Relaxed structures from a DFT study of the aqueous cleavage of the Sn-O bond of Sn(OH)3-OSn(OH)2CH3 (a cluster model of a tin-oxo resist) by HF with H3O⁺; 3 further explicit waters, its parts already together

They can include metastable forms and fragments. Learned potentials proposed many of the starting structures.

The reactants' complex (1 C, 1 F, 18 H, 10 O and 2 Sn atoms, charge +1, singlet), relaxed in B3LYP-D4 in a continuum of water:
32
pbc="F F F"
C 1.484 -0.247 3.74
Sn 0.666 0.313 1.873
O 0.387 2.056 0.928
O -1.421 0.648 2.499
O -0.203 -0.992 0.529
Sn -1.671 -0.662 -1.064
O -2.81 0.144 0.438
O -2.249 -2.582 -0.902
O -2.853 -0.369 -2.661
F 2.245 -0.423 -1.722
O -0.812 1.309 -1.326
O -0.001 -1.288 -2.333
O 2.511 0.07 0.684
O 1.219 1.679 -2.93
H 0.724 -0.051 4.506
H 1.727 -1.316 3.674
H 2.386 0.36 3.893
H 0.941 -0.978 -2.057
H -1.715 0.094 3.241
H -3.35 0.887 0.124
H -2.071 0.476 1.711
H 3.172 -0.543 1.048
H 1.229 2.449 0.642
H -0.095 1.426 -2.032
H 1.747 0.926 -2.562
H -0.412 1.688 -0.488
H 1.084 1.468 -3.866
H 0.032 -2.252 -2.454
H 0.408 -1.706 0.277
H -2.733 0.52 -3.03
H -1.97 -2.961 -0.055
H 2.405 -0.147 -0.323

The products' complex (1 C, 1 F, 18 H, 10 O and 2 Sn atoms, charge +1, singlet), relaxed in B3LYP-D4 in a continuum of water:
32
pbc="F F F"
C -2.881 3.001 -0.871
Sn -1.479 1.458 -0.516
O -2.651 0.273 1.014
O 0.206 2.271 -1.747
O -1.379 -0.146 -1.676
Sn 2.229 -1.145 -0.86
O 3.807 -1.893 0.082
O 2.241 0.62 -1.807
O 0.42 -1.99 -0.623
F 2.59 -2.155 -2.565
O -1.126 -1.812 1.588
O 1.904 -0.013 0.91
O -0.111 1.569 0.967
O 1.201 -1.382 3.026
H -3.823 2.724 -0.381
H -3.009 3.093 -1.957
H -2.472 3.927 -0.444
H -3.532 -0.012 0.715
H 0.544 3.135 -1.457
H 4.27 -2.536 -0.48
H 1.003 1.646 -1.769
H -0.505 1.422 1.842
H -2.147 -0.564 1.264
H -1.599 -2.646 1.734
H -0.782 -0.832 -1.298
H -0.584 -1.948 0.766
H 1.74 -0.574 1.735
H 1.116 0.638 0.883
H 0.317 -1.633 2.665
H 0.32 -2.79 -1.166
H 2.499 0.513 -2.738
H 1.67 -2.219 3.163

An intermediate (1 C, 1 F, 18 H, 10 O and 2 Sn atoms, charge +1, singlet), relaxed in B3LYP-D4 in a continuum of water:
32
pbc="F F F"
C -2.668 2.666 -1.324
Sn -1.072 1.598 -0.439
O -2.34 0.372 0.919
O 0.602 2.453 -1.573
O -0.314 -0.197 -1.106
Sn 1.681 -1.117 -0.861
O 1.48 -2.07 -2.634
O 2.366 0.646 -1.656
O 0.729 -2.604 0.152
F 3.529 -1.798 -0.449
O -1.21 -1.815 1.754
O 1.818 -0.102 1.066
O 0.12 1.947 1.13
O 1.037 -1.303 3.286
H -3.243 1.945 -1.919
H -2.232 3.454 -1.951
H -3.271 3.081 -0.506
H -3.233 0.171 0.592
H 1.387 1.777 -1.657
H 1.877 -1.55 -3.351
H 0.379 2.752 -2.471
H -0.359 1.873 1.972
H -1.93 -0.505 1.238
H -1.824 -2.541 1.942
H -0.975 -0.907 -1.036
H -0.548 -2.168 1.084
H 1.602 -0.64 1.888
H 1.244 0.716 1.135
H 0.153 -1.567 2.941
H 0.536 -3.352 -0.436
H 3.202 0.921 -1.246
H 1.479 -2.135 3.516

An intermediate (1 C, 1 F, 18 H, 10 O and 2 Sn atoms, charge +1, singlet), relaxed in B3LYP-D4 in a continuum of water:
32
pbc="F F F"
C -2.429 2.741 -0.545
Sn -0.895 1.509 0.232
O -2.201 0.447 1.714
O 0.729 2.426 -1.03
O -0.297 -0.242 -0.453
Sn 1.522 -1.106 -0.395
O 0.922 -2.285 -2.153
O 2.275 0.435 -1.519
O 3.31 -2.023 -0.355
F 0.688 -2.605 0.707
O -1.257 -1.879 2.407
O 1.989 -0.127 1.532
O 0.35 1.867 1.789
O -1.585 -1.585 -2.343
H -2.125 3.783 -0.387
H -3.359 2.508 -0.011
H -2.513 2.514 -1.616
H -3.121 0.319 1.429
H 1.18 3.192 -0.637
H -0.053 -2.133 -2.378
H 1.444 1.728 -1.247
H 1.417 0.69 1.735
H -0.532 -2.154 1.796
H -0.856 -1.858 3.289
H -1.307 -1.008 -1.579
H -1.845 -0.463 1.994
H 2.92 0.139 1.625
H -0.117 1.855 2.64
H -2.194 -2.241 -1.969
H 3.261 -2.856 0.141
H 3.24 0.51 -1.459
H 1.438 -2.096 -2.956
